Relaxed structures from a DFT study of Bi on Ga's site in GaAl7N8 (Cm)

They can include metastable forms and reference structures, such as a clean host or a free molecule. Learned potentials proposed many of the starting structures, and made any amorphous part.

A periodic cell (Al56BiGa7N64, charge -2), relaxed in r2SCAN:
128
Lattice="-10.0192 -6.2314 0.0014 10.0192 -6.2314 -0.0014 -0.0004 -6.2314 10.7936" pbc="T T T"
N -1.946 -9.31 0.01
N -6.888 -6.246 0.007
Al -4.988 -6.231 0.007
N 3.167 -6.242 0.006
Al 5.207 -6.232 0.005
N -1.889 -3.105 0.009
Al 0.051 -3.116 0.048
Al 2.583 -10.908 0.941
Al -2.64 -10.834 0.91
Al -7.453 -7.837 0.948
Al -2.5 -7.769 0.908
N 0.618 -7.847 0.906
Al 2.527 -7.79 0.889
Al 7.449 -7.8 0.908
N -4.388 -7.739 0.935
N -4.373 -4.716 0.927
Al -2.477 -4.662 0.902
N 0.623 -4.714 0.912
Al 2.531 -4.684 0.893
N 5.548 -7.844 0.979
N 5.511 -4.613 0.988
N 0.786 -10.696 1.119
N 0.844 -1.943 1.162
Al -5.061 -10.888 2.735
N -1.896 -10.903 2.676
Al 0.021 -10.902 2.749
N 3.178 -10.915 2.741
Al -4.97 -7.784 2.723
N -1.887 -7.795 2.701
Al 0.022 -7.806 2.686
N 3.081 -7.791 2.718
Al 4.975 -7.801 2.721
N 8.125 -7.782 2.689
Al -4.963 -4.676 2.716
N -1.883 -4.661 2.699
Al 0.03 -4.665 2.695
N 3.072 -4.674 2.725
Al 0.032 -1.596 2.716
N -6.834 -7.778 2.755
Al -2.497 -12.461 3.578
N 0.607 -12.473 3.621
Al 2.517 -12.469 3.596
Al -2.505 -9.351 3.591
Al 2.513 -9.361 3.598
Al -7.532 -9.331 3.594
N -4.401 -9.35 3.618
N 0.62 -9.344 3.6
N 5.617 -9.342 3.609
Al 7.52 -9.332 3.584
N -4.339 -6.229 3.572
Al -2.453 -6.227 3.597
N 0.576 -6.24 3.605
Al 2.472 -6.233 3.602
N 5.618 -6.228 3.558
N 0.601 -3.143 3.645
N -1.904 -12.456 5.387
Al 0.005 -12.47 5.401
N 3.053 -12.468 5.405
N -6.916 -9.355 5.405
Ga -0.007 -9.358 5.402
Ga 10.002 -9.361 5.435
Al -5.013 -9.35 5.399
N -1.959 -9.348 5.396
N 3.107 -9.348 5.398
Al 5.01 -9.341 5.389
N 8.049 -9.335 5.388
Ga -5.015 -6.234 5.39
N -1.9 -6.228 5.401
Al 0.01 -6.227 5.415
N 3.044 -6.231 5.405
Ga 4.999 -6.226 5.398
Al -2.494 -14.011 6.298
N 0.606 -13.983 6.325
Al 2.495 -14.032 6.302
Al -7.531 -10.902 6.325
N -4.382 -10.873 6.317
Al -2.493 -10.907 6.303
N 0.607 -10.947 6.325
Al 2.499 -10.903 6.299
N 5.607 -10.864 6.293
Al 7.498 -10.895 6.275
N -4.393 -7.829 6.306
Al -2.501 -7.783 6.3
N 0.614 -7.787 6.286
Al 2.505 -7.796 6.31
N 5.636 -7.815 6.307
N 0.598 -4.698 6.34
N 8.074 -10.9 8.048
Al -4.972 -14.033 8.089
N -1.887 -14.01 8.092
Al 0.024 -14.013 8.105
N 3.096 -14.042 8.084
N -6.852 -10.889 8.094
Al -4.976 -10.892 8.098
N -1.886 -10.9 8.098
Al 0.022 -10.913 8.114
N 3.084 -10.891 8.082
Al 4.969 -10.882 8.062
Al -5.044 -7.808 8.069
N -1.893 -7.755 8.099
Al 0.026 -7.814 8.065
N 3.176 -7.826 8.076
Al -0.018 -17.155 8.155
N 0.821 -6.284 8.651
N 5.478 -12.46 8.879
Al 7.355 -12.429 8.911
N 5.652 -9.355 8.942
Al -2.479 -15.583 8.99
N 0.616 -15.555 8.976
Al 2.5 -15.59 8.988
Al -7.407 -12.484 8.964
N -4.4 -12.463 8.991
Al -2.496 -12.459 8.992
N 0.648 -12.465 8.957
Al 2.565 -12.468 9.013
N 0.596 -9.353 8.999
N -4.358 -9.334 8.951
Al -2.462 -9.325 9.004
Al 2.501 -9.34 8.988
Bi 9.737 -12.266 10.63
Al -0.008 -15.659 10.783
N 3.077 -15.593 10.775
Ga -5.019 -15.549 10.776
N -1.952 -12.455 10.786
Ga 0.013 -12.5 10.792
N 7.336 -12.439 10.764
Ga -5.015 -9.367 10.787
N 3.093 -9.363 10.754

A periodic cell (Al56BiGa7N64, charge -1, atomic moments summing to 0.6 μB), relaxed in r2SCAN:
128
Lattice="-10.0192 -6.2314 0.0014 10.0192 -6.2314 -0.0014 -0.0004 -6.2314 10.7936" pbc="T T T"
Al 0.008 -9.36 0.009
N -1.922 -9.335 0.015
N -6.904 -6.233 0.001
Al -4.995 -6.229 0.006
N 3.162 -6.234 0.004
Al 5.185 -6.231 0.006
N -1.897 -3.103 0.012
Al 0.033 -3.124 0.032
Al 2.573 -10.892 0.937
Al -2.639 -10.846 0.924
Al -7.465 -7.813 0.935
Al -2.501 -7.778 0.908
N 0.624 -7.814 0.916
Al 2.534 -7.779 0.895
Al 7.411 -7.821 0.924
N -4.393 -7.743 0.93
N -4.385 -4.712 0.927
Al -2.491 -4.666 0.905
N 0.629 -4.677 0.919
Al 2.538 -4.686 0.897
N 5.531 -7.836 0.978
N 5.514 -4.62 0.979
N 0.755 -10.699 1.087
N 0.76 -1.798 1.076
Al -5.057 -10.89 2.735
N -1.901 -10.903 2.684
N 3.16 -10.911 2.734
N -6.862 -7.78 2.735
Al -4.983 -7.784 2.717
N -1.892 -7.795 2.701
Al 0.016 -7.796 2.694
N 3.08 -7.787 2.721
Al 4.97 -7.798 2.729
N 8.118 -7.783 2.69
Al -4.976 -4.675 2.716
N -1.891 -4.662 2.7
Al 0.018 -4.666 2.698
N 3.076 -4.673 2.724
Al 0.014 -1.582 2.724
Al 0.011 -10.886 2.75
Al -2.501 -12.461 3.587
N 0.597 -12.465 3.613
Al 2.509 -12.464 3.597
Al 2.511 -9.354 3.602
Al -7.516 -9.336 3.603
N -4.41 -9.346 3.614
Al -2.511 -9.348 3.594
N 0.619 -9.337 3.594
N 5.61 -9.343 3.61
Al 7.511 -9.338 3.591
N -4.355 -6.23 3.571
Al -2.466 -6.228 3.597
N 0.577 -6.232 3.6
Al 2.473 -6.23 3.604
N 5.618 -6.228 3.56
N 0.612 -3.127 3.604
Ga -5.018 -12.459 5.402
N -1.906 -12.458 5.393
Al 0.001 -12.464 5.403
N 3.049 -12.463 5.402
Ga 5.003 -12.462 5.393
Ga -0.012 -9.352 5.399
N -6.914 -9.347 5.404
Al -5.01 -9.346 5.4
N -1.963 -9.346 5.397
N 3.106 -9.347 5.399
Al 5.01 -9.342 5.395
N 8.054 -9.34 5.393
Ga 10.005 -9.347 5.409
N -1.903 -6.229 5.402
Al 0.005 -6.227 5.401
N 3.046 -6.229 5.403
Al -2.496 -14.013 6.302
N 0.604 -13.984 6.322
Al 2.495 -14.026 6.302
Al -7.519 -10.898 6.313
N -4.386 -10.87 6.317
Al -2.497 -10.906 6.304
N 0.604 -10.94 6.323
Al 2.496 -10.899 6.3
N 5.613 -10.864 6.305
Al 7.504 -10.901 6.288
N -4.398 -7.825 6.312
Al -2.507 -7.783 6.3
N 0.615 -7.777 6.281
Al 2.508 -7.795 6.305
N 5.634 -7.817 6.312
N 0.608 -4.69 6.305
Al 0.017 -7.807 8.047
Al -4.978 -14.032 8.092
N -1.891 -14.015 8.099
Al 0.016 -14.013 8.104
N 3.088 -14.038 8.086
N -6.862 -10.882 8.089
Al -4.98 -10.891 8.096
N -1.892 -10.902 8.1
Al 0.015 -10.909 8.108
N 3.082 -10.887 8.086
Al 4.968 -10.883 8.07
N 8.1 -10.914 8.076
Al -5.048 -7.806 8.074
N -1.896 -7.761 8.1
N 3.162 -7.819 8.081
Al -0.002 -4.674 8.088
N 0.794 -6.258 8.667
N 5.486 -12.46 8.895
Al 7.359 -12.447 8.922
Al -2.479 -15.586 8.997
N 0.598 -15.573 8.987
Al 2.495 -15.586 8.987
Al -7.411 -12.471 8.953
N -4.409 -12.461 8.994
Al -2.503 -12.46 8.993
N 0.642 -12.462 8.958
Al 2.558 -12.463 9.011
N 5.649 -9.356 8.95
N -4.366 -9.334 8.954
Al -2.471 -9.33 9.002
N 0.587 -9.341 8.995
Al 2.493 -9.337 8.987
Bi 9.801 -12.348 10.67
N 3.063 -15.583 10.774
Ga -5.032 -15.55 10.779
N -1.952 -12.457 10.79
Ga 0.01 -12.473 10.792
N 7.397 -12.452 10.779
Ga -5.027 -9.366 10.783
N 3.066 -9.349 10.768

A periodic cell (Al56BiGa7N64, charge +1, atomic moments summing to 0.7 μB), relaxed in r2SCAN:
128
Lattice="-10.0192 -6.2314 0.0014 10.0192 -6.2314 -0.0014 -0.0004 -6.2314 10.7936" pbc="T T T"
N -1.906 -9.351 0.009
Al -0.003 -9.275 0.001
N -6.95 -6.231 0.002
Al -5.007 -6.231 0
N 3.103 -6.232 -0.001
Al 5.006 -6.231 -0.001
Al -0.003 -3.188 0.001
N -1.906 -3.112 0.009
Al -2.58 -10.86 0.935
Al 2.584 -10.867 0.933
Al -7.436 -7.827 0.933
N -4.409 -7.756 0.924
Al -2.512 -7.784 0.909
N 0.617 -7.792 0.929
Al 2.512 -7.777 0.907
N 5.576 -7.77 0.935
Al 7.44 -7.835 0.933
N -4.409 -4.706 0.924
Al -2.512 -4.679 0.909
N 0.617 -4.671 0.929
Al 2.512 -4.686 0.907
N 5.575 -4.692 0.934
N 0.699 -10.69 1.032
N 0.698 -1.772 1.031
N -1.899 -10.901 2.696
N 3.135 -10.907 2.721
N -6.885 -7.787 2.722
Al -4.991 -7.788 2.716
N -1.901 -7.795 2.699
Al 0.001 -7.785 2.706
N 3.098 -7.785 2.706
Al 4.99 -7.789 2.715
N 8.12 -7.794 2.695
Al -4.991 -4.674 2.716
N -1.901 -4.668 2.699
Al 0.001 -4.678 2.706
N 3.098 -4.677 2.706
Al 4.99 -4.673 2.714
Al -0.005 -10.87 2.766
Al 10.015 -7.825 2.764
Al -2.496 -12.463 3.598
N 0.592 -12.463 3.59
Al 2.506 -12.463 3.597
N -4.413 -9.352 3.601
Al 7.504 -9.352 3.599
Al -7.494 -9.35 3.608
Al -2.515 -9.343 3.6
N 0.63 -9.329 3.582
Al 2.525 -9.344 3.607
N 5.606 -9.342 3.6
N -4.374 -6.231 3.567
Al -2.481 -6.231 3.599
N 0.587 -6.231 3.596
Al 2.488 -6.231 3.597
N 5.631 -6.231 3.556
N 0.63 -3.134 3.582
N -1.9 -12.463 5.394
Al 0.004 -12.463 5.402
N 3.05 -12.463 5.396
Ga 5.004 -12.462 5.396
Ga -0.008 -9.351 5.397
N -6.904 -9.345 5.4
Al -5.001 -9.345 5.399
N -1.958 -9.348 5.397
N 3.115 -9.349 5.399
Al 5.018 -9.349 5.398
N 8.062 -9.347 5.396
Ga 10.012 -9.343 5.396
N -1.899 -6.231 5.4
Al 0.008 -6.231 5.389
N 3.055 -6.231 5.395
Ga 5.008 -6.231 5.396
Al -2.498 -14.016 6.302
N 0.613 -13.987 6.319
Al 2.506 -14.025 6.299
Al -7.5 -10.897 6.295
N -4.387 -10.872 6.314
Al -2.498 -10.91 6.301
N 0.613 -10.938 6.318
Al 2.506 -10.901 6.299
N 5.624 -10.874 6.319
Al 7.513 -10.909 6.294
N -4.395 -7.819 6.32
Al -2.506 -7.785 6.295
N 0.625 -7.768 6.287
Al 2.519 -7.797 6.293
N 5.632 -7.821 6.312
N 0.625 -4.695 6.287
Al 0 -7.824 8.03
Al 0 -4.639 8.03
N -1.9 -14.019 8.1
Al 0 -14.013 8.093
N 3.097 -14.027 8.093
N -6.88 -10.882 8.085
Al -4.987 -10.893 8.089
N -1.9 -10.907 8.1
Al 0 -10.913 8.093
N 3.096 -10.899 8.093
Al 4.989 -10.898 8.086
N 8.125 -10.918 8.097
Al -5.03 -7.796 8.087
N -1.894 -7.777 8.098
N 3.139 -7.812 8.084
Al 5.032 -7.801 8.087
N 0.725 -6.232 8.728
Al -7.41 -12.463 8.94
Al 7.428 -12.463 8.936
Al -2.487 -15.583 8.992
N 0.584 -15.586 8.996
Al 2.497 -15.579 8.984
N -4.428 -12.463 8.993
Al -2.518 -12.463 8.988
N 0.622 -12.463 8.955
Al 2.521 -12.463 8.993
N 5.553 -12.463 8.973
N 5.642 -9.357 8.951
N -4.377 -9.337 8.953
Al -2.486 -9.343 8.993
N 0.585 -9.341 8.996
Al 2.497 -9.347 8.984
N 3.061 -15.564 10.779
N -1.966 -12.463 10.789
Ga -0.011 -12.463 10.786
N 7.808 -12.463 10.791
N 3.061 -9.362 10.779
Ga -5.017 -9.349 10.78
Ga 5.002 -9.344 10.778
Bi -0.002 -6.231 10.781

A periodic cell (Al28BiGa3N32, charge +2), relaxed in HSE06:
64
Lattice="-5.0094 -6.2314 -5.3961 5.0094 -6.2314 5.3961 -5.0098 -6.2314 5.3975" pbc="T T T"
Al -5.017 -7.814 -2.623
Al -7.518 -9.351 -1.802
N -4.372 -9.361 -1.832
Al -2.48 -9.351 -1.798
N -4.413 -6.23 -1.818
Al -2.503 -6.23 -1.801
Al -2.48 -3.108 -1.798
N -6.96 -12.461 0.003
Al -5.023 -12.462 0.005
N -1.894 -9.359 0.005
N -6.955 -9.333 -0.007
Ga -5.013 -9.345 -0.014
Al -4.996 -6.23 -0.007
N -1.948 -6.23 -0.005
N -1.894 -3.101 0.005
Al -7.421 -10.873 0.928
N -4.431 -10.934 0.924
Al -2.563 -10.847 0.939
N -4.383 -7.764 0.892
Al -2.492 -7.786 0.894
N 0.627 -7.8 0.924
Al -2.491 -4.673 0.894
N 0.627 -4.659 0.924
N 0.662 -10.775 0.978
N 0.663 -1.685 0.978
Al -5.016 -7.841 2.631
N -6.897 -14.021 2.719
Al -5.004 -14.008 2.718
N -1.896 -14.023 2.696
N -6.897 -10.901 2.719
Al -5.004 -10.915 2.718
N -1.896 -10.9 2.695
N -1.889 -7.804 2.688
Al 0.004 -7.794 2.692
N -1.889 -4.655 2.688
Al 0.004 -4.665 2.692
Al -0.008 -10.877 2.774
N -4.335 -6.23 3.428
Al 2.435 -6.23 3.527
N -4.415 -15.586 3.599
N -4.376 -12.461 3.566
Al -2.486 -12.461 3.601
N -4.415 -9.337 3.599
Al -2.508 -9.34 3.594
N 0.638 -9.33 3.564
Al -2.393 -6.23 3.553
N 0.558 -6.23 3.6
Al -5.011 -15.498 5.384
Ga -5.011 -12.461 5.394
N -1.887 -12.461 5.393
Al -5.011 -9.423 5.384
N -1.946 -9.358 5.389
Ga -0.003 -9.346 5.382
Bi -4.989 -6.23 5.384
N 2.943 -6.229 5.395
Al -2.493 -14.004 6.29
Al -2.493 -10.918 6.29
N 0.627 -10.927 6.288
Al -2.41 -7.818 6.324
N 0.579 -7.757 6.32
Al 2.447 -7.844 6.335
Al -0.006 -10.85 8.027
N -1.892 -14.007 8.099
N -1.892 -10.916 8.099

A periodic cell (Al28BiGa3N32, charge +1, net moment 1 μB), relaxed in HSE06:
64
Lattice="-5.0094 -6.2314 -5.3961 5.0094 -6.2314 5.3961 -5.0098 -6.2314 5.3975" pbc="T T T"
Al -5.004 -7.825 -2.635
N -4.367 -9.373 -1.82
Al -2.476 -9.357 -1.793
Al -7.517 -9.35 -1.804
N -4.415 -6.23 -1.818
Al -2.507 -6.23 -1.8
Al -2.476 -3.102 -1.793
N -6.952 -12.461 0.003
Al -5.009 -12.461 0.008
N -2.199 -12.461 0.001
N -1.891 -9.362 0.01
N -6.952 -9.328 -0.011
Ga -5.017 -9.348 -0.015
Al -4.992 -6.23 -0.011
N -1.951 -6.23 -0.002
N -1.891 -3.097 0.01
Al -7.431 -10.869 0.933
N -4.453 -10.923 0.939
Al -2.578 -10.86 0.934
N -4.383 -7.772 0.876
Al -2.493 -7.792 0.894
N 0.628 -7.789 0.919
Al -2.493 -4.668 0.894
N 0.628 -4.67 0.919
N 0.698 -10.714 1.018
N 0.698 -1.746 1.018
Al -5.001 -7.821 2.628
N -6.893 -14.021 2.731
Al -5.007 -14.013 2.728
N -1.895 -14.024 2.694
N -6.893 -10.901 2.731
Al -5.007 -10.909 2.728
N -1.894 -10.898 2.694
N -1.88 -7.813 2.682
Al 0.006 -7.796 2.687
Al 0.006 -4.663 2.687
N -1.881 -4.646 2.682
Al 0.005 -10.866 2.761
N -4.286 -6.23 3.338
Al -2.397 -6.23 3.544
Al 2.422 -6.23 3.543
N -4.414 -15.59 3.601
N -4.371 -12.461 3.566
Al -2.478 -12.461 3.596
N -4.414 -9.333 3.601
Al -2.508 -9.341 3.592
N 0.642 -9.318 3.577
N 0.539 -6.23 3.586
Al -4.998 -15.513 5.4
Ga -5.013 -12.461 5.392
N -1.884 -12.461 5.391
Al -4.998 -9.409 5.4
N -1.943 -9.362 5.385
Ga -0.008 -9.343 5.381
Bi -5.009 -6.23 5.372
Al -2.492 -14.005 6.29
Al -2.492 -10.918 6.29
N 0.626 -10.919 6.273
Al -2.421 -7.822 6.329
N 0.557 -7.768 6.335
Al 2.431 -7.83 6.33
Al 0.008 -10.87 8.024
N -1.891 -14.004 8.096
N -1.891 -10.919 8.096

A periodic cell (Al28BiGa3N32), relaxed in HSE06:
64
Lattice="-5.0094 -6.2314 -5.3961 5.0094 -6.2314 5.3961 -5.0098 -6.2314 5.3975" pbc="T T T"
Al -4.991 -7.831 -2.642
N -4.371 -9.382 -1.798
Al -2.478 -9.367 -1.774
N -4.421 -6.231 -1.803
Al -2.516 -6.231 -1.78
Al -2.479 -3.095 -1.774
N -6.902 -12.462 0.02
Al -4.901 -12.462 0.026
N -2.47 -12.462 0.012
N -1.893 -9.372 0.03
N -6.959 -9.321 -0.002
Ga -5.033 -9.337 -0.001
Al 0.022 -9.308 0.033
Al -4.998 -6.231 0.001
N -1.955 -6.231 0.018
Ga -0.007 -6.231 0.01
Al 0.022 -3.154 0.033
N -1.893 -3.09 0.03
Al -7.418 -10.879 0.945
Al -2.621 -10.871 0.945
N -4.389 -7.769 0.885
Al -2.5 -7.798 0.91
N 0.622 -7.79 0.925
Al -2.5 -4.664 0.91
N 0.622 -4.671 0.926
N -4.496 -10.88 0.985
N 0.741 -10.699 1.045
N 0.74 -1.762 1.044
N -1.894 -14.024 2.701
N -1.894 -10.901 2.701
Al -4.987 -7.798 2.651
N -1.887 -7.826 2.693
Al -0.009 -7.804 2.69
Al -0.009 -4.658 2.69
N -1.887 -4.635 2.693
N -6.901 -14.022 2.764
Al -5.023 -14.026 2.76
N -6.901 -10.902 2.764
Al -5.023 -10.899 2.76
Al 0.019 -10.862 2.754
N -4.244 -6.231 3.339
N -4.418 -15.598 3.623
Al -2.513 -15.577 3.605
N -4.373 -12.462 3.579
Al -2.475 -12.462 3.603
N -4.418 -9.326 3.623
Al -2.513 -9.348 3.605
N 0.638 -9.311 3.598
Al -2.387 -6.231 3.571
N 0.495 -6.231 3.55
Al 2.38 -6.231 3.563
N -1.891 -12.462 5.404
N -1.95 -9.372 5.394
Ga -0.024 -9.356 5.395
Bi 4.935 -6.23 5.393
Al -2.499 -14.008 6.308
Al -2.499 -10.917 6.308
N 0.62 -10.924 6.281
Al -2.408 -7.814 6.341
Al 2.388 -7.823 6.341
N 0.513 -7.814 6.382
Al 0.023 -10.895 8.048
N -1.891 -13.998 8.112
N -1.891 -10.927 8.112

A periodic cell (Al28BiGa3N32, charge -1, net moment 1 μB), relaxed in HSE06:
64
Lattice="-5.0094 -6.2314 -5.3961 5.0094 -6.2314 5.3961 -5.0098 -6.2314 5.3975" pbc="T T T"
Al -4.961 -7.808 -2.689
N -4.37 -9.368 -1.805
Al -2.479 -9.348 -1.794
N -4.406 -6.225 -1.79
Al -2.503 -6.223 -1.782
Al -2.466 -3.086 -1.778
Bi -0.201 -12.311 -0.093
N -6.832 -12.456 0.012
Al -4.798 -12.458 0.012
N -2.638 -12.446 -0.013
N -6.947 -9.314 -0.01
Ga -5.027 -9.318 -0.012
N -1.909 -9.339 0.019
Al -4.994 -6.219 0.006
N -1.946 -6.216 0.017
N -1.883 -3.082 0.023
Al -7.379 -10.893 0.938
Al -2.63 -10.842 0.925
N -4.388 -7.754 0.885
Al -2.499 -7.778 0.905
N 0.625 -7.81 0.896
Al -2.496 -4.652 0.91
N 0.619 -4.664 0.893
N -4.501 -10.843 0.995
N 0.798 -10.699 1.073
N 0.806 -1.783 1.055
N -1.874 -14.01 2.689
N -1.875 -10.897 2.676
Al 0.047 -10.868 2.747
Al -4.967 -7.794 2.659
N -1.867 -7.827 2.677
Al 0.003 -7.81 2.664
N -1.875 -4.625 2.686
Al -0.001 -4.638 2.663
N -6.875 -14.004 2.765
Al -5.004 -14.022 2.753
N -6.88 -10.894 2.772
Al -5.01 -10.888 2.763
N -4.195 -6.254 3.329
N 0.489 -6.224 3.493
Al 2.369 -6.205 3.528
N -4.387 -15.578 3.61
Al -2.494 -15.563 3.594
N -4.354 -12.454 3.568
Al -2.458 -12.455 3.585
N -4.398 -9.324 3.615
Al -2.496 -9.341 3.588
N 0.654 -9.307 3.595
Al -2.35 -6.232 3.582
Al -4.988 -15.593 5.407
Ga -5.006 -12.465 5.396
N -1.889 -12.454 5.392
N -1.924 -9.366 5.366
Ga -0.007 -9.36 5.399
Al -4.964 -9.331 5.429
Al -2.497 -14.007 6.293
Al -2.504 -10.893 6.279
N 0.624 -10.925 6.302
Al -2.393 -7.796 6.324
Al 2.413 -7.807 6.327
N 0.529 -7.832 6.387
N -1.881 -13.985 8.103
N -1.905 -10.904 8.072
Al 0.023 -10.904 8.094

A periodic cell (Al28BiGa3N32, charge -2), relaxed in HSE06:
64
Lattice="-5.0094 -6.2314 -5.3961 5.0094 -6.2314 5.3961 -5.0098 -6.2314 5.3975" pbc="T T T"
Al -4.95 -7.812 -2.702
N -4.39 -9.376 -1.774
Al -7.496 -9.326 -1.804
Al -2.503 -9.329 -1.813
N -4.406 -6.227 -1.774
Al -2.503 -6.221 -1.779
Al -2.464 -3.083 -1.777
Bi -0.261 -12.232 -0.143
N -6.817 -12.463 0.015
Al -4.783 -12.458 0.007
N -2.688 -12.426 -0.029
N -6.952 -9.319 -0.005
Ga -5.035 -9.318 0.007
N -1.944 -9.306 0.011
Ga -0.006 -6.257 -0.006
N -1.958 -6.208 0.02
N -1.886 -3.081 0.022
Al -7.38 -10.906 0.942
Al -2.636 -10.82 0.908
N -4.403 -7.75 0.898
Al -2.514 -7.765 0.908
N 0.614 -7.838 0.879
N 0.601 -4.692 0.871
Al -2.501 -4.645 0.922
N -4.506 -10.842 1.011
N 0.816 -10.696 1.097
N 0.895 -1.939 1.148
Al 0.006 -7.822 2.649
Al 0.004 -4.631 2.65
Al -4.984 -14.018 2.749
N -1.866 -14.003 2.687
N -1.873 -10.896 2.662
Al 0.053 -10.88 2.743
Al -4.967 -7.79 2.679
N -1.86 -7.829 2.67
N -1.869 -4.623 2.691
N -6.846 -13.988 2.779
N -6.872 -10.892 2.781
Al -5.006 -10.885 2.776
N -4.173 -6.265 3.307
N 0.481 -6.229 3.472
Al 2.359 -6.182 3.51
N -4.365 -15.559 3.599
N -4.344 -12.45 3.566
Al -2.451 -12.452 3.581
N -4.391 -9.325 3.62
Al -2.489 -9.338 3.579
N 0.66 -9.312 3.594
Al -2.346 -6.236 3.589
N -1.896 -9.371 5.338
Al -5.013 -15.651 5.383
N -1.899 -12.451 5.392
Al 0.006 -12.445 5.418
Ga 0.012 -9.363 5.406
Al -4.957 -9.314 5.444
Al -2.51 -14.011 6.288
Al -2.526 -10.87 6.262
N 0.62 -10.926 6.322
Al -2.382 -7.814 6.332
Al 2.449 -7.784 6.314
N 0.55 -7.83 6.385
N -1.936 -10.88 8.042
N -1.887 -13.976 8.103
Al 0.003 -10.907 8.145

A periodic cell (Al28BiGa3N32, charge -3, net moment 1 μB), relaxed in HSE06:
64
Lattice="-5.0094 -6.2314 -5.3961 5.0094 -6.2314 5.3961 -5.0098 -6.2314 5.3975" pbc="T T T"
Al -4.959 -7.787 -2.719
N -4.384 -9.359 -1.782
Al -7.499 -9.337 -1.801
Al -2.503 -9.323 -1.813
N -4.405 -6.223 -1.768
Al -2.502 -6.218 -1.774
Al -2.476 -3.096 -1.791
Bi -0.405 -12.338 -0.096
N -6.786 -12.459 0.014
Al -4.774 -12.456 0.006
Al -0.002 -9.45 0
N -6.925 -9.314 -0.025
Ga -5.016 -9.308 0.007
N -1.949 -9.302 0.012
N -1.962 -6.211 0.028
Ga -0.011 -6.245 -0.006
N -1.911 -3.101 0.021
Al -7.363 -10.895 0.938
Al -2.606 -10.84 0.909
Al -2.524 -7.764 0.925
N 0.604 -7.829 0.86
N -4.41 -7.747 0.914
Al -2.516 -4.656 0.932
N 0.596 -4.668 0.854
N -4.495 -10.83 1.012
N 0.881 -10.631 1.11
N 0.921 -1.933 1.153
Al 0.021 -7.827 2.64
Al 0.021 -4.619 2.641
N -1.884 -14.011 2.696
N -1.888 -10.887 2.686
Al 0.049 -10.895 2.697
Al -4.977 -7.75 2.725
N -1.841 -7.836 2.673
N -1.844 -4.607 2.684
N -6.84 -13.984 2.788
Al -4.983 -14.028 2.763
N -6.851 -10.903 2.789
Al -4.991 -10.878 2.774
N -4.105 -6.238 3.26
N 0.487 -6.224 3.449
Al 2.385 -6.199 3.512
N -4.376 -15.578 3.61
N -4.344 -12.453 3.568
Al -2.454 -12.45 3.584
N -4.387 -9.317 3.618
Al -2.49 -9.33 3.587
N 0.651 -9.322 3.595
Al -2.323 -6.226 3.583
N -1.892 -9.365 5.343
N -1.903 -12.45 5.394
Al 0.005 -12.447 5.425
Ga 0.011 -9.37 5.4
Al -4.975 -9.268 5.429
N 2.239 -6.214 5.366
Al -2.522 -14.028 6.272
Al -2.532 -10.861 6.259
N 0.607 -10.925 6.325
Al -2.361 -7.804 6.333
Al 2.434 -7.797 6.314
N 0.533 -7.846 6.398
N -1.94 -10.875 8.039
N -1.91 -14.001 8.069
Al 0.005 -10.934 8.164

A periodic cell (Al28BiGa3N32, charge -4), relaxed in HSE06:
64
Lattice="-5.0094 -6.2314 -5.3961 5.0094 -6.2314 5.3961 -5.0098 -6.2314 5.3975" pbc="T T T"
Al -4.99 -7.778 -2.752
Al -7.514 -9.371 -1.804
N -4.385 -9.362 -1.805
Al -2.509 -9.345 -1.814
N -4.418 -6.241 -1.773
Al -2.517 -6.241 -1.778
Al -2.509 -3.137 -1.814
N -6.913 -9.334 -0.051
Al -0.003 -9.469 0.01
Ga -5.011 -9.325 -0.009
N -1.954 -9.331 0.012
N -1.984 -6.241 0.026
Ga -0.032 -6.241 -0.012
N -1.955 -3.152 0.011
Al -0.003 -3.013 0.01
N 0.586 -7.822 0.835
N 0.586 -4.66 0.835
Al -7.364 -10.899 0.93
Al -2.592 -10.882 0.913
N -4.431 -7.775 0.912
Al -2.547 -7.786 0.941
Al -2.548 -4.696 0.941
N -4.498 -10.847 1.004
N 0.931 -10.538 1.142
N 0.93 -1.942 1.141
Al 0.019 -10.936 2.644
Al 0.027 -7.855 2.625
Al 0.027 -4.628 2.625
N -1.922 -14.043 2.707
N -1.923 -10.902 2.707
N -1.828 -7.871 2.671
N -1.829 -4.611 2.671
Al -4.992 -14.055 2.765
N -6.847 -14.006 2.788
N -6.847 -10.939 2.788
Al -4.992 -10.89 2.765
Al -5.005 -7.735 2.768
N -4.039 -6.241 3.141
N 0.483 -6.241 3.425
Al 2.4 -6.241 3.51
N -4.397 -15.614 3.612
N -4.36 -12.473 3.562
Al -2.474 -12.473 3.586
N 0.624 -9.352 3.592
N -4.397 -9.332 3.612
Al -2.504 -9.343 3.592
Al -2.311 -6.241 3.559
N -1.903 -9.38 5.346
N -1.92 -12.473 5.393
Al -0.01 -12.473 5.423
Ga -0.002 -9.389 5.388
N -1.774 -6.241 5.4
Al 0.225 -6.241 5.39
N 2.187 -6.24 5.356
Bi 4.523 -6.242 5.362
Al -2.541 -14.068 6.254
Al -2.541 -10.878 6.255
N 0.578 -10.939 6.308
Al -2.354 -7.814 6.326
Al 2.419 -7.831 6.309
N 0.512 -7.867 6.4
N -1.945 -14.045 8.039
N -1.945 -10.9 8.04
Al 0.005 -10.979 8.164
